Relaxed crystal structures

Li8Sb (P-3m1), relaxed in r2SCAN:
{"group": "P-3m1", "cell": {"a": 4.635, "c": 9.078}, "sites": [["Li", "2c", 0, 0, 0.315], ["Li", "2d", "1/3", "2/3", 0.1172], ["Li", "2d", "1/3", "2/3", 0.4666], ["Li", "2d", "1/3", "2/3", 0.8134], ["Sb", "1a", 0, 0, 0]]}

Li5Al4 (P-3m1), relaxed in r2SCAN:
{"group": "P-3m1", "cell": {"a": 4.452, "c": 8.4}, "sites": [["Li", "1a", 0, 0, 0], ["Al", "2c", 0, 0, 0.3313], ["Al", "2d", "1/3", "2/3", 0.7738], ["Li", "2d", "1/3", "2/3", 0.1186], ["Li", "2d", "1/3", "2/3", 0.4456]]}

Li5Be2Si2 (P-3m1), relaxed in r2SCAN:
{"group": "P-3m1", "cell": {"a": 4.017, "c": 7.934}, "sites": [["Li", "1a", 0, 0, 0], ["Be", "2c", 0, 0, 0.3101], ["Si", "2d", "1/3", "2/3", 0.7588], ["Li", "2d", "1/3", "2/3", 0.1167], ["Li", "2d", "1/3", "2/3", 0.4363]]}

Li5Ni2Si2 (P-3m1), relaxed in r2SCAN:
{"group": "P-3m1", "cell": {"a": 3.986, "c": 8.389}, "sites": [["Li", "1a", 0, 0, 0], ["Ni", "2c", 0, 0, 0.2869], ["Si", "2d", "1/3", "2/3", 0.7484], ["Li", "2d", "1/3", "2/3", 0.1276], ["Li", "2d", "1/3", "2/3", 0.4338]]}

Li5Cu2Al2 (P-3m1), relaxed in r2SCAN:
{"group": "P-3m1", "cell": {"a": 4.279, "c": 8.109}, "sites": [["Li", "1a", 0, 0, 0], ["Al", "2c", 0, 0, 0.325], ["Cu", "2d", "1/3", "2/3", 0.7611], ["Li", "2d", "1/3", "2/3", 0.1285], ["Li", "2d", "1/3", "2/3", 0.4537]]}

Li5Be2B2 (P-3m1), relaxed in r2SCAN:
{"group": "P-3m1", "cell": {"a": 3.566, "c": 8.454}, "sites": [["Li", "1a", 0, 0, 0], ["Be", "2c", 0, 0, 0.2905], ["B", "2d", "1/3", "2/3", 0.7283], ["Li", "2d", "1/3", "2/3", 0.1588], ["Li", "2d", "1/3", "2/3", 0.4328]]}

Li5Ga2Al2 (P-3m1), relaxed in PBEsol:
{"group": "P-3m1", "cell": {"a": 4.351, "c": 8.241}, "sites": [["Li", "1a", 0, 0, 0], ["Al", "2c", 0, 0, 0.3305], ["Ga", "2d", "1/3", "2/3", 0.779], ["Li", "2d", "1/3", "2/3", 0.1198], ["Li", "2d", "1/3", "2/3", 0.4524]]}

Li5Cu2Si2 (P-3m1), relaxed in r2SCAN:
{"group": "P-3m1", "cell": {"a": 4.158, "c": 7.773}, "sites": [["Li", "1a", 0, 0, 0], ["Li", "2c", 0, 0, 0.309], ["Si", "2d", "1/3", "2/3", 0.7897], ["Cu", "2d", "1/3", "2/3", 0.1075], ["Li", "2d", "1/3", "2/3", 0.4224]]}

Li6Al2Si (P-3m1), relaxed in PBEsol:
{"group": "P-3m1", "cell": {"a": 4.395, "c": 8.207}, "sites": [["Si", "1a", 0, 0, 0], ["Li", "2c", 0, 0, 0.3248], ["Li", "2d", "1/3", "2/3", 0.1061], ["Li", "2d", "1/3", "2/3", 0.802], ["Al", "2d", "1/3", "2/3", 0.4588]]}
